Relaxed crystal structures

YCrO4F (C2/m), relaxed in r2SCAN:
{"group": "C2/m", "cell": {"a": 9.204, "b": 7.156, "c": 6.625, "beta": 106.63}, "sites": [["Y", "4i", 0.2046, 0, 0.1053], ["Cr", "4i", 0.3499, 0, 0.7225], ["O", "4i", 0.2594, 0, 0.476], ["O", "4i", 0.4697, 0, 0.2462], ["O", "8j", 0.1983, 0.3185, 0.153], ["F", "4i", 0.0143, 0, 0.8197]]}
